Relaxed point defects in Na6Mg3Si4Se12 (P2)

Each is one defect in a periodic cell, named by the atoms that it adds and removes. Nearby atoms may have rearranged, and its site needn't be the most stable one. Unless it was free, the lattice is the bulk crystal's, which may come from another functional.

Si in place of one Mg atom (Mg8Na18Se36Si13, charge -1, atomic moments summing to 0.5 μB), loosely relaxed in r2SCAN+rVV10:
75
Lattice="0 -11.5751 0 -8.8846 0 7.4673 -11.1352 0 -7.4909" pbc="T T T"
Si -11.201 -0.057 -6.319
Se -10.093 -1.988 -5.824
Se -9.957 -5.673 -5.735
Se -10.164 -9.78 -5.574
Na -8.888 -7.777 -3.781
Na -12.21 -5.73 -3.781
Na -8.879 -3.698 -3.776
Na -12.344 -9.687 -3.667
Na -15.541 -7.756 -3.742
Na -15.512 -3.675 -3.748
Na -15.568 -0.176 -3.702
Na -8.987 -0.14 -3.738
Se -7.827 -9.778 -1.83
Se -10.998 -7.697 -1.836
Se -4.323 -7.705 -1.807
Se -14.487 -5.658 -1.824
Se -7.815 -5.676 -1.835
Se -11.123 -3.862 -1.793
Se -4.456 -11.551 -1.708
Se -14.579 -9.834 -1.689
Se -4.456 -3.859 -1.735
Se -17.793 -3.773 -1.73
Se -7.764 -1.956 -1.682
Se -17.86 -0.021 -1.739
Se -11.192 -11.533 -1.634
Se -14.449 -1.958 -1.582
Si -9.995 -5.753 -1.191
Si -3.314 -5.763 -1.159
Si -16.682 -5.717 -1.202
Si -6.664 -0.026 -1.148
Si -13.375 -0.054 -0.903
Na -19.928 -7.765 -0.062
Mg -9.98 -1.904 -0.051
Si -16.745 -9.82 0
Mg -10.022 -9.65 0.003
Mg -3.335 -9.665 -0.001
Na -13.354 -7.739 -0.015
Na -6.651 -7.727 -0.025
Mg -13.3 -3.875 -0.007
Mg -6.66 -3.903 -0.039
Mg -16.705 -1.92 0.005
Mg -3.352 -1.93 -0.01
Si -9.984 -5.758 1.09
Si -3.324 -5.768 1.12
Si -16.654 -5.74 1.094
Si -6.658 -0.038 1.131
Si -13.339 -0.081 1.414
Se -15.805 -11.469 1.573
Se -12.056 -2.071 1.574
Se -5.569 -1.981 1.641
Se -8.857 -11.552 1.699
Se -8.953 -7.679 1.742
Se -8.825 -3.867 1.653
Se -2.185 -3.873 1.697
Se -15.539 -3.817 1.687
Se -2.288 -0.027 1.69
Se -5.495 -9.785 1.817
Se -12.097 -9.697 1.763
Se -2.307 -7.706 1.77
Se -15.616 -7.603 1.845
Se -12.152 -5.707 1.757
Se -5.49 -5.663 1.764
Na -14.422 -9.655 3.646
Na -7.78 -9.581 3.724
Na -11.089 -7.78 3.688
Na -14.424 -5.677 3.705
Na -7.753 -5.597 3.681
Na -11.08 -3.713 3.692
Na -11.137 -0.16 3.682
Se -6.621 -7.514 5.468
Se -10.061 -9.787 5.66
Se -10.028 -5.687 5.651
Se -10.018 -1.973 5.806
Si -8.93 -0.046 6.359
Mg -8.873 -3.892 7.439

Si in place of one Mg atom (Mg8Na18Se36Si13, charge -3, atomic moments summing to 0.4 μB), loosely relaxed in r2SCAN+rVV10:
75
Lattice="0 -11.5751 0 -8.8846 0 7.4673 -11.1352 0 -7.4909" pbc="T T T"
Mg -11.15 -3.799 -7.465
Si -11.135 -0.063 -6.646
Se -9.946 -9.841 -5.822
Se -10.283 -1.96 -5.765
Se -10.067 -5.74 -5.649
Na -12.167 -9.75 -3.851
Na -8.951 -0.19 -3.86
Na -9.006 -7.831 -3.792
Na -9.076 -3.677 -3.766
Na -15.608 -7.743 -3.692
Na -5.645 -5.834 -3.669
Na -12.339 -5.682 -3.689
Se -13.649 -1.715 -2.85
Se -7.841 -9.737 -1.824
Se -14.317 -9.619 -1.825
Se -11.041 -7.674 -1.765
Se -7.895 -5.636 -1.752
Se -4.529 -11.557 -1.729
Se -17.665 -7.867 -1.732
Se -4.467 -7.658 -1.743
Se -14.595 -5.599 -1.72
Se -11.234 -3.869 -1.662
Se -4.558 -3.854 -1.691
Se -7.819 -1.964 -1.665
Se -10.993 -11.427 -1.614
Se -17.039 -0.519 -1.478
Si -13.318 -0.021 -1.288
Si -6.724 -0.02 -1.164
Si -16.788 -5.832 -1.082
Si -10.061 -5.736 -1.098
Si -3.415 -5.738 -1.098
Si -15.12 -1.694 -0.826
Mg -3.377 -9.623 -0.063
Mg -10.051 -1.887 -0.05
Mg -16.542 -9.906 -0.019
Mg -10.014 -9.622 0.039
Na -0.059 -7.772 -0.009
Na -6.75 -7.669 0.026
Mg -6.718 -3.86 0.024
Mg -3.336 -1.856 0.017
Na -13.358 -7.669 0.069
Mg -13.665 -3.807 0.182
Si -13.312 -0.005 1.047
Si -6.709 -0.017 1.114
Si -16.745 -5.819 1.219
Si -10.058 -5.734 1.181
Si -3.413 -5.735 1.183
Se -2.231 -11.419 1.492
Se -12.203 -1.942 1.599
Se -5.58 -1.927 1.634
Se -8.899 -11.561 1.701
Se -2.274 -3.861 1.748
Se -8.901 -3.842 1.746
Se -12.109 -9.75 1.789
Se -5.608 -9.717 1.782
Se -15.739 -7.796 1.797
Se -9.032 -7.677 1.826
Se -2.412 -7.673 1.836
Se -15.394 -11.497 1.874
Se -12.22 -5.642 1.874
Se -5.584 -5.637 1.85
Se -15.639 -4.024 1.992
Na -4.389 -11.479 3.655
Na -14.385 -9.582 3.738
Na -7.857 -9.74 3.85
Na -11.156 -7.772 3.8
Na -7.848 -5.856 3.782
Na -11.161 -3.654 3.781
Na -11.129 -0.129 3.76
Na -4.666 -3.548 3.915
Se -10.249 -9.693 5.692
Se -10.136 -5.669 5.717
Se -6.856 -4.068 5.714
Se -10.128 -1.98 5.838
Si -8.774 -0.013 5.977

Si in place of one Se atom (Mg9Na18Se35Si13, charge +2), relaxed in r2SCAN+rVV10:
75
Lattice="0 -11.5751 0 -8.8846 0 7.4673 -11.1352 0 -7.4909" pbc="T T T"
Na -11.141 -7.716 -7.477
Si -11.114 -0.035 -6.382
Se -9.997 -1.968 -5.871
Se -9.879 -9.828 -5.698
Se -10.021 -5.691 -5.724
Na -8.952 -7.736 -3.786
Na -5.606 -5.688 -3.763
Na -8.94 -3.738 -3.794
Na -15.519 -0.138 -3.759
Na -12.277 -9.647 -3.681
Na -12.251 -5.674 -3.729
Na -9.204 -0.215 -3.63
Se -4.616 -0.146 -2.209
Se -7.888 -9.792 -1.94
Se -14.554 -5.676 -1.858
Se -11.045 -7.671 -1.815
Se -7.866 -5.66 -1.826
Se -17.805 -11.554 -1.738
Se -14.582 -9.777 -1.674
Se -4.316 -7.727 -1.74
Se -4.465 -3.886 -1.734
Se -11.195 -3.814 -1.695
Se -7.834 -2.01 -1.733
Se -11.293 -11.562 -1.491
Se -14.531 -1.942 -1.442
Si -6.75 -0.059 -1.303
Si -16.729 -5.757 -1.235
Si -10.039 -5.731 -1.163
Si -3.321 -5.767 -1.124
Si -13.496 -0.008 -0.833
Mg -16.9 -9.447 -0.248
Mg -16.898 -2.118 -0.214
Na -6.698 -7.721 -0.052
Mg -9.906 -1.933 -0.082
Mg -10.017 -9.596 -0.035
Na -13.344 -7.686 -0.002
Mg -13.401 -3.972 -0.021
Mg -6.668 -3.916 -0.025
Mg -0.042 -3.911 -0.007
Mg -3.27 -2.009 -0.014
Mg -3.148 -9.457 0.101
Si -16.76 -5.805 1.046
Si -6.581 -0.032 0.98
Si -10.034 -5.714 1.113
Si -3.341 -5.721 1.156
Si -13.381 -11.415 1.475
Se -5.506 -1.951 1.529
Se -8.797 -11.532 1.562
Se -2.2 -11.526 1.642
Se -15.62 -3.912 1.639
Se -5.433 -9.782 1.665
Se -15.744 -7.754 1.672
Se -9.006 -7.648 1.747
Se -8.893 -3.799 1.674
Se -2.187 -3.828 1.734
Se -5.515 -5.665 1.789
Se -12.204 -5.621 1.798
Se -12.057 -9.627 1.854
Se -2.282 -7.632 1.853
Se -12.344 -1.913 1.915
Si -14.39 -1.258 3.17
Na -7.745 -9.613 3.615
Na -7.822 -5.698 3.629
Na -10.839 -0.064 3.639
Na -14.425 -9.372 3.707
Na -4.45 -7.774 3.707
Na -4.445 -3.646 3.731
Na -11.076 -7.708 3.771
Na -11.036 -3.734 3.773
Se -6.656 -7.648 5.541
Se -6.772 -3.891 5.639
Se -10.033 -9.754 5.665
Se -10.039 -5.683 5.687
Se -9.998 -1.95 5.796
Si -8.886 -0.026 6.311

Si in place of one Se atom (Mg9Na18Se35Si13, charge +4), relaxed in r2SCAN+rVV10:
75
Lattice="0 -11.5751 0 -8.8846 0 7.4673 -11.1352 0 -7.4909" pbc="T T T"
Si -11.135 -0.001 -6.348
Se -10.012 -1.931 -5.85
Se -9.909 -9.788 -5.664
Se -10.033 -5.672 -5.739
Na -8.957 -7.671 -3.816
Na -9.06 -3.743 -3.825
Na -12.315 -9.508 -3.706
Na -12.266 -5.655 -3.731
Na -9.202 -0.152 -3.65
Si -5.523 -2.164 -3.221
Se -7.869 -9.737 -1.971
Se -4.557 -0.155 -2.045
Se -14.561 -5.639 -1.858
Se -7.681 -1.969 -1.876
Se -14.68 -9.704 -1.782
Se -11.008 -7.66 -1.793
Se -4.309 -7.732 -1.837
Se -7.843 -5.589 -1.844
Se -17.851 -11.513 -1.708
Se -11.166 -3.789 -1.693
Se -4.471 -3.815 -1.604
Se -14.626 -1.993 -1.605
Se -11.338 -11.572 -1.374
Si -6.723 -11.524 -1.267
Si -3.265 -5.842 -1.185
Si -16.739 -5.716 -1.229
Si -10.01 -5.705 -1.157
Si -13.756 -0.014 -1.09
Mg -16.982 -9.389 -0.215
Mg -16.962 -2.094 -0.239
Na -6.656 -7.686 -0.108
Mg -9.894 -9.448 -0.005
Na -13.354 -7.653 -0.036
Na -0.023 -7.706 0.011
Mg -13.394 -3.945 -0.024
Mg -0.044 -3.881 0.007
Mg -3.172 -9.498 0.128
Mg -6.689 -3.968 0.064
Mg -10.047 -2.099 0.136
Mg -3.231 -1.885 0.145
Si -12.552 -11.549 0.791
Si -6.632 -0.023 1.003
Si -16.762 -5.764 1.053
Si -10.003 -5.725 1.121
Si -3.349 -5.703 1.107
Se -8.863 -11.55 1.494
Se -5.567 -1.945 1.536
Se -15.612 -3.865 1.647
Se -2.204 -11.485 1.747
Se -5.492 -9.762 1.655
Se -15.73 -7.721 1.664
Se -8.926 -7.636 1.741
Se -5.514 -5.689 1.742
Se -8.816 -3.84 1.706
Se -2.201 -3.832 1.72
Se -12.235 -1.974 1.727
Se -12.102 -9.66 1.821
Se -2.306 -7.612 1.806
Se -12.163 -5.613 1.827
Na -14.428 -9.47 3.628
Na -7.769 -5.728 3.642
Na -7.781 -9.63 3.654
Na -10.987 -7.714 3.741
Na -4.511 -7.724 3.656
Na -14.487 -5.796 3.666
Na -10.914 -3.686 3.747
Na -4.51 -3.684 3.664
Na -10.897 -0.097 3.674
Na -4.542 -0.141 3.678
Se -6.67 -7.613 5.559
Se -10.021 -5.663 5.638
Se -6.809 -3.87 5.632
Se -10.092 -9.75 5.68
Se -10.048 -1.928 5.852
Si -8.929 -0.002 6.344

Si in place of one Se atom (Mg9Na18Se35Si13, charge -2), relaxed in r2SCAN+rVV10:
75
Lattice="0 -11.5751 0 -8.8846 0 7.4673 -11.1352 0 -7.4909" pbc="T T T"
Si -11.171 -0.043 -6.378
Se -10.128 -1.985 -5.848
Se -10.093 -9.762 -5.683
Se -9.967 -5.657 -5.693
Na -8.899 -7.82 -3.766
Na -12.225 -5.712 -3.755
Na -8.866 -3.628 -3.776
Na -12.254 -9.658 -3.737
Na -15.551 -7.775 -3.713
Na -15.572 -3.696 -3.728
Na -15.556 -0.164 -3.733
Na -8.937 -0.106 -3.741
Se -14.471 -9.798 -1.883
Se -17.858 -11.561 -1.795
Se -17.656 -7.699 -1.786
Se -10.996 -7.692 -1.806
Se -4.35 -7.704 -1.796
Se -14.487 -5.669 -1.787
Se -7.816 -5.669 -1.806
Se -11.12 -3.868 -1.755
Se -11.109 -11.552 -1.711
Se -4.469 -11.554 -1.688
Se -7.847 -9.754 -1.738
Se -4.49 -3.868 -1.731
Se -17.794 -3.844 -1.72
Se -14.395 -1.973 -1.722
Se -7.793 -1.967 -1.612
Si -9.993 -5.755 -1.155
Si -3.342 -5.762 -1.154
Si -16.671 -5.751 -1.134
Si -13.332 -0.04 -1.078
Si -6.683 -0.029 -1.136
Mg -10.033 -9.706 0.024
Mg -3.34 -9.677 -0.008
Na -13.362 -7.795 -0.001
Na -6.676 -7.724 0.008
Mg -6.686 -3.884 0.004
Mg -13.335 -3.82 0.011
Mg -10.019 -1.88 -0.009
Mg -3.342 -1.911 -0.013
Mg -16.527 -9.874 0.131
Mg -16.556 -1.764 0.096
Si -9.997 -5.756 1.131
Si -3.344 -5.761 1.127
Si -6.657 -0.039 1.142
Si -16.651 -5.748 1.15
Si -13.538 -0.037 1.202
Se -12.151 -1.957 1.556
Se -5.548 -1.977 1.648
Se -8.847 -11.565 1.739
Se -2.257 -11.569 1.661
Se -12.109 -9.794 1.736
Se -8.847 -3.873 1.728
Se -2.205 -3.871 1.702
Se -15.535 -3.838 1.723
Se -5.496 -9.775 1.814
Se -15.696 -7.714 1.794
Se -8.979 -7.68 1.796
Se -2.335 -7.696 1.776
Se -12.178 -5.695 1.768
Se -5.512 -5.678 1.795
Si -15.649 -0.059 1.886
Na -14.461 -9.684 3.65
Na -11.172 -7.827 3.654
Na -14.467 -5.735 3.685
Na -11.158 -3.664 3.668
Na -11.181 -0.159 3.675
Na -7.778 -9.588 3.751
Na -7.757 -5.721 3.774
Se -10.083 -9.78 5.64
Se -10.058 -5.673 5.651
Se -10.029 -1.972 5.788
Si -8.903 -0.042 6.299
Na -8.864 -7.726 7.449
Mg -8.863 -3.873 7.446

Si in place of one Se atom (Mg9Na18Se35Si13, charge +3, atomic moments summing to 0.5 μB), loosely relaxed in r2SCAN+rVV10:
75
Lattice="0 -11.5751 0 -8.8846 0 7.4673 -11.1352 0 -7.4909" pbc="T T T"
Na -11.139 -7.714 -7.461
Si -11.119 -0.026 -6.372
Se -9.999 -1.957 -5.87
Se -9.883 -9.816 -5.689
Se -10.019 -5.675 -5.716
Na -8.971 -7.721 -3.796
Na -8.999 -3.74 -3.803
Na -12.285 -9.638 -3.68
Na -5.578 -9.323 -3.723
Na -12.246 -5.68 -3.717
Na -5.594 -5.684 -3.743
Na -9.24 -0.207 -3.638
Se -4.654 -0.226 -2.293
Se -7.905 -9.785 -1.964
Se -14.556 -5.68 -1.86
Se -11.052 -7.677 -1.802
Se -7.871 -5.655 -1.841
Se -7.8 -2.025 -1.811
Se -17.816 -11.53 -1.734
Se -14.592 -9.771 -1.654
Se -4.31 -7.737 -1.72
Se -4.436 -3.889 -1.731
Se -11.198 -3.815 -1.696
Se -14.542 -1.964 -1.478
Se -11.298 -0.003 -1.458
Si -6.781 -0.056 -1.336
Si -16.724 -5.727 -1.214
Si -10.038 -5.734 -1.165
Si -3.306 -5.778 -1.113
Si -13.523 -0.033 -0.903
Mg -16.92 -9.431 -0.224
Mg -16.924 -2.086 -0.238
Mg -10 -9.582 -0.056
Na -6.702 -7.712 -0.053
Mg -13.404 -4.005 -0.067
Mg -9.851 -1.979 -0.141
Na -13.347 -7.67 0.007
Mg -6.642 -3.94 -0.04
Mg -0.04 -3.908 -0.002
Mg -3.226 -2.045 0.049
Mg -3.12 -9.426 0.152
Si -6.575 -0.032 0.949
Si -16.754 -5.765 1.08
Si -10.033 -5.714 1.109
Si -3.34 -5.724 1.167
Si -13.334 -11.465 1.4
Se -8.804 -11.548 1.508
Se -5.512 -1.954 1.499
Se -5.448 -9.779 1.645
Se -15.598 -3.836 1.635
Se -2.204 -11.521 1.658
Se -15.728 -7.708 1.698
Se -9.04 -7.671 1.743
Se -8.873 -3.808 1.658
Se -5.519 -5.67 1.787
Se -12.2 -5.589 1.806
Se -2.178 -3.84 1.762
Se -12.129 -9.667 1.91
Se -2.274 -7.621 1.885
Se -12.34 -1.955 1.991
Si -14.311 -1.232 3.138
Na -7.746 -9.612 3.621
Na -7.817 -5.715 3.635
Na -4.476 -7.771 3.704
Na -4.471 -3.654 3.71
Na -10.784 -0.078 3.658
Na -4.418 -0.135 3.713
Na -11.071 -7.702 3.789
Na -10.956 -3.763 3.806
Se -6.651 -7.626 5.579
Se -6.78 -3.881 5.639
Se -10.055 -9.754 5.675
Se -10.023 -5.703 5.706
Se -10.006 -1.947 5.814
Si -8.895 -0.017 6.322

Si in place of one Se atom (Mg9Na18Se35Si13, charge +1, atomic moments summing to 0.3 μB), relaxed in r2SCAN+rVV10:
75
Lattice="0 -11.5751 0 -8.8846 0 7.4673 -11.1352 0 -7.4909" pbc="T T T"
Si -11.105 -0.063 -6.359
Se -10.026 -2.011 -5.837
Se -9.846 -9.856 -5.705
Se -10.013 -5.748 -5.709
Na -12.218 -9.604 -3.765
Na -8.892 -7.784 -3.756
Na -12.251 -5.714 -3.75
Na -8.916 -3.747 -3.784
Na -15.544 -0.157 -3.766
Na -5.571 -5.742 -3.725
Na -15.569 -3.665 -3.746
Na -8.971 -0.212 -3.701
Se -7.815 -9.793 -1.859
Se -14.522 -9.761 -1.811
Se -11.006 -7.67 -1.816
Se -4.319 -7.681 -1.774
Se -14.531 -5.68 -1.839
Se -7.842 -5.654 -1.802
Se -4.41 -11.521 -1.685
Se -17.838 -3.862 -1.748
Se -4.468 -3.852 -1.726
Se -11.169 -3.807 -1.709
Se -7.655 -2.003 -1.742
Se -17.771 -0.011 -1.701
Se -11.163 -11.56 -1.634
Se -14.472 -1.935 -1.542
Si -16.707 -5.768 -1.199
Si -10.016 -5.725 -1.156
Si -6.63 -0.034 -1.176
Si -3.32 -5.734 -1.136
Si -13.375 -11.574 -1.037
Mg -16.848 -9.489 -0.263
Mg -9.788 -1.938 -0.207
Mg -9.97 -9.62 -0.041
Mg -3.326 -9.648 0.013
Na -0.031 -7.763 0.01
Na -13.327 -7.678 -0.033
Na -6.661 -7.722 -0.02
Mg -13.401 -3.918 -0.021
Mg -6.637 -3.898 0.005
Mg -0.024 -3.91 0.002
Mg -16.755 -2.043 -0.027
Mg -3.315 -1.914 -0.005
Si -16.745 -5.888 1.077
Si -10.036 -5.707 1.12
Si -3.34 -5.746 1.142
Si -6.67 -0.061 1.101
Si -13.411 -11.298 1.224
Se -5.551 -1.973 1.633
Se -8.908 -0.011 1.611
Se -2.175 -11.543 1.708
Se -15.705 -7.84 1.679
Se -15.602 -4.014 1.683
Se -2.194 -3.856 1.73
Se -8.932 -3.771 1.678
Se -5.534 -9.797 1.794
Se -12.033 -9.619 1.801
Se -2.347 -7.701 1.788
Se -8.992 -7.625 1.773
Se -5.518 -5.669 1.791
Se -12.208 -5.595 1.786
Se -12.875 -1.872 2.016
Si -15.083 -0.831 2.356
Na -7.807 -9.647 3.674
Na -4.47 -7.776 3.692
Na -7.806 -5.624 3.677
Na -11.122 -3.663 3.743
Na -11.105 -0.112 3.72
Na -14.351 -9.543 3.766
Na -11.067 -7.707 3.777
Se -6.644 -7.647 5.559
Se -10.008 -9.785 5.655
Se -10.033 -5.67 5.675
Se -9.977 -1.968 5.81
Si -8.866 -0.05 6.327

Si in place of one Se atom (Mg9Na18Se35Si13, charge +5, atomic moments summing to 0.6 μB), loosely relaxed in r2SCAN+rVV10:
75
Lattice="0 -11.5751 0 -8.8846 0 7.4673 -11.1352 0 -7.4909" pbc="T T T"
Si -11.126 -11.563 -6.351
Se -10.001 -1.92 -5.858
Se -9.909 -9.77 -5.675
Se -10.041 -5.667 -5.727
Na -8.974 -7.67 -3.822
Na -9.149 -3.743 -3.82
Na -12.311 -9.492 -3.704
Na -12.281 -5.637 -3.703
Na -9.226 -0.149 -3.673
Si -5.581 -2.35 -3.17
Se -4.652 -0.293 -2.337
Se -7.883 -9.745 -2.017
Se -7.659 -2.017 -1.961
Se -17.777 -7.564 -1.892
Se -7.849 -5.569 -1.855
Se -14.673 -9.699 -1.778
Se -4.302 -7.779 -1.832
Se -11.003 -7.656 -1.784
Se -14.55 -5.611 -1.823
Se -17.865 -11.476 -1.731
Se -11.173 -3.779 -1.657
Se -4.467 -3.848 -1.623
Se -14.637 -1.994 -1.562
Si -6.731 -11.536 -1.359
Se -11.347 -0.034 -1.299
Si -3.244 -5.899 -1.204
Si -16.716 -5.667 -1.18
Si -10.012 -5.702 -1.143
Si -13.773 -0.011 -1.056
Mg -16.99 -2.016 -0.267
Mg -16.974 -9.378 -0.215
Na -6.663 -7.691 -0.135
Mg -9.894 -9.445 0
Na -0.009 -7.702 -0.002
Na -13.347 -7.649 -0.027
Mg -13.383 -3.948 0.004
Mg -0.035 -3.874 0.007
Mg -6.712 -3.991 0.078
Mg -3.132 -9.453 0.182
Mg -10.134 -2.117 0.214
Mg -3.165 -1.874 0.174
Si -12.584 -11.536 0.837
Si -6.602 -0.033 0.924
Si -16.757 -5.734 1.125
Si -9.992 -5.733 1.137
Si -3.351 -5.675 1.1
Se -8.83 -11.563 1.44
Se -5.53 -1.951 1.457
Se -5.487 -9.77 1.605
Se -15.733 -7.705 1.671
Se -8.897 -7.635 1.742
Se -5.511 -5.695 1.732
Se -15.576 -3.823 1.744
Se -8.823 -3.831 1.718
Se -2.191 -3.822 1.724
Se -2.193 -11.471 1.757
Se -12.08 -9.646 1.834
Se -2.288 -7.567 1.811
Se -12.152 -5.613 1.844
Se -12.326 -1.968 1.817
Na -7.765 -9.612 3.649
Na -14.448 -9.473 3.569
Na -10.83 -0.097 3.643
Na -10.967 -7.722 3.735
Na -4.507 -7.717 3.662
Na -14.469 -5.887 3.669
Na -7.75 -5.72 3.652
Na -4.518 -3.665 3.671
Na -4.543 -0.132 3.669
Na -10.9 -3.689 3.753
Se -10.009 -5.67 5.634
Se -10.127 -9.755 5.681
Se -6.808 -3.85 5.656
Se -10.048 -1.925 5.852
Si -8.937 -11.565 6.341

Se in place of one Na atom (Mg9Na17Se37Si12, charge +1), loosely relaxed in r2SCAN+rVV10:
75
Lattice="0 -11.5751 0 -8.8846 0 7.4673 -11.1352 0 -7.4909" pbc="T T T"
Na -11.143 -7.806 -7.434
Si -11.164 -0.214 -6.484
Se -10.041 -2.153 -5.957
Se -10.023 -10.004 -5.771
Se -9.791 -5.934 -5.316
Na -12.207 -9.682 -3.843
Se -8.959 -7.679 -3.798
Na -15.532 -0.138 -3.791
Na -5.573 -9.625 -3.724
Na -15.582 -7.765 -3.736
Na -5.629 -5.796 -3.654
Na -12.332 -5.537 -3.719
Na -8.791 -3.621 -3.698
Na -8.935 -0.133 -3.736
Se -10.758 -7.496 -2.092
Se -14.503 -9.779 -1.849
Se -7.853 -9.696 -1.76
Se -17.7 -7.732 -1.75
Se -4.333 -7.719 -1.772
Se -14.52 -5.68 -1.758
Se -17.817 -0.064 -1.819
Se -11.124 -11.486 -1.696
Se -4.483 -11.524 -1.732
Se -17.839 -3.913 -1.698
Se -4.469 -3.866 -1.713
Se -11.116 -3.743 -1.724
Se -14.435 -1.97 -1.673
Se -7.697 -5.435 -1.599
Se -7.786 -1.9 -1.623
Si -13.343 -0.027 -1.161
Si -6.68 -11.558 -1.141
Si -16.704 -5.798 -1.111
Si -3.349 -5.768 -1.124
Si -9.877 -5.556 -1.127
Mg -16.747 -9.788 -0.072
Na -13.354 -7.779 -0.062
Mg -16.683 -1.938 -0.057
Mg -3.379 -1.911 -0.068
Mg -3.318 -9.676 -0.007
Na -6.653 -7.661 0.032
Mg -13.319 -3.858 -0.006
Mg -10.001 -1.873 0.018
Mg -9.943 -9.765 0.091
Mg -6.679 -3.792 0.146
Si -6.653 -11.563 1.138
Si -10.036 -5.738 1.139
Si -13.365 -0.039 1.11
Si -16.563 -5.787 1.17
Si -3.339 -5.768 1.155
Se -12.236 -1.946 1.634
Se -2.224 -0.072 1.615
Se -9.038 -7.698 1.741
Se -12.232 -5.721 1.722
Se -2.17 -3.863 1.665
Se -5.544 -1.921 1.651
Se -15.577 -0.012 1.673
Se -12.207 -9.759 1.757
Se -5.487 -9.745 1.811
Se -15.684 -7.798 1.783
Se -2.315 -7.694 1.823
Se -15.501 -3.878 1.753
Se -8.937 -3.841 1.81
Se -8.854 0.001 1.75
Se -5.492 -5.648 1.87
Na -7.76 -9.59 3.72
Na -11.124 -7.802 3.724
Na -7.803 -5.735 3.742
Na -11.233 -3.754 3.691
Na -4.468 -3.658 3.75
Na -11.169 -0.107 3.684
Se -10.023 -9.789 5.635
Se -10.094 -1.956 5.623
Se -10.047 -5.731 5.696
Si -8.903 -0.101 6.213
Mg -9.082 -3.749 7.214

Se in place of one Na atom (Mg9Na17Se37Si12, charge +3), loosely relaxed in r2SCAN+rVV10:
75
Lattice="0 -11.5751 0 -8.8846 0 7.4673 -11.1352 0 -7.4909" pbc="T T T"
Si -11.166 -0.085 -6.331
Se -10.04 -2.023 -5.88
Se -9.964 -9.778 -5.716
Se -9.863 -5.995 -5.317
Na -12.35 -9.689 -3.808
Na -8.904 -0.177 -3.753
Se -8.9 -7.759 -3.747
Na -12.439 -5.639 -3.737
Na -15.621 -3.683 -3.717
Na -8.914 -3.594 -3.749
Na -15.581 -0.106 -3.731
Se -7.949 -5.982 -2.165
Se -10.985 -7.716 -2.069
Se -14.503 -9.772 -1.8
Se -7.843 -9.785 -1.785
Se -4.34 -7.687 -1.818
Se -11.155 -3.837 -1.834
Se -17.83 -0.023 -1.75
Se -11.137 -11.565 -1.729
Se -17.692 -7.741 -1.7
Se -14.541 -5.692 -1.692
Se -4.509 -3.854 -1.697
Se -14.471 -1.976 -1.665
Se -4.451 -0.002 -1.725
Se -17.858 -3.916 -1.615
Se -7.775 -2.034 -1.622
Si -10.095 -5.737 -1.267
Si -13.35 -0.053 -1.156
Si -6.643 -0.096 -1.172
Si -16.717 -5.81 -1.052
Si -3.346 -5.754 -1.147
Mg -16.694 -9.801 -0.089
Mg -3.339 -9.646 -0.007
Na -13.347 -7.794 -0.019
Na -6.613 -7.721 0.004
Na -0.065 -7.718 -0.017
Mg -13.353 -3.841 -0.018
Mg -16.685 -1.902 -0.026
Mg -10.02 -1.912 -0.014
Mg -3.338 -1.887 -0.011
Mg -10 -9.81 0.056
Mg -6.486 -3.71 0.185
Si -9.992 -5.812 1.02
Si -6.672 -11.564 1.123
Si -3.333 -5.752 1.13
Si -13.347 -0.051 1.115
Si -16.609 -5.73 1.234
Se -8.844 -3.92 1.575
Se -12.233 -1.978 1.626
Se -15.559 -11.561 1.69
Se -2.225 -11.571 1.707
Se -9.013 -7.742 1.666
Se -12.166 -5.693 1.666
Se -2.164 -3.853 1.686
Se -5.492 -1.867 1.694
Se -8.867 -0.036 1.717
Se -12.19 -9.773 1.762
Se -5.512 -9.743 1.785
Se -2.344 -7.686 1.804
Se -5.51 -5.645 1.794
Se -15.556 -3.827 1.801
Se -15.703 -7.704 2.031
Na -7.782 -9.607 3.723
Na -11.094 -7.763 3.699
Na -7.783 -5.713 3.724
Na -14.265 -5.631 3.705
Na -11.08 -3.679 3.681
Na -11.119 -0.107 3.692
Na -14.345 -9.695 3.772
Na -4.477 -7.767 3.757
Se -10.052 -9.736 5.665
Se -10.056 -5.638 5.654
Se -10.052 -1.86 5.748
Si -8.891 -11.554 6.33
Mg -9.077 -3.703 7.264
